Relaxed crystal structures

SnCl2 (P-3m1), relaxed in r2SCAN+rVV10:
{"group": "P-3m1", "cell": {"a": 4.235, "c": 5.714}, "sites": [["Sn", "1a", 0, 0, 0], ["Cl", "2d", "1/3", "2/3", 0.2596]]}

SnBrF (Pnma), relaxed in r2SCAN+rVV10:
{"group": "Pnma", "cell": {"a": 10.592, "b": 5.821, "c": 4.759}, "sites": [["Sn", "4c", 0.0851, 0.25, 0.2746], ["Br", "4c", 0.2872, 0.25, 0.9249], ["F", "4a", 0, 0, 0]]}

SnClF (Pna21), relaxed in r2SCAN+rVV10:
{"group": "Pna2_1", "cell": {"a": 7.168, "b": 8.471, "c": 4.161}, "sites": [["Sn", "4a", 0.1839, 0.1124, 0.27], ["Cl", "4a", 0.9677, 0.6817, 0.1695], ["F", "4a", 0.3871, 0.4543, 0.1663]]}
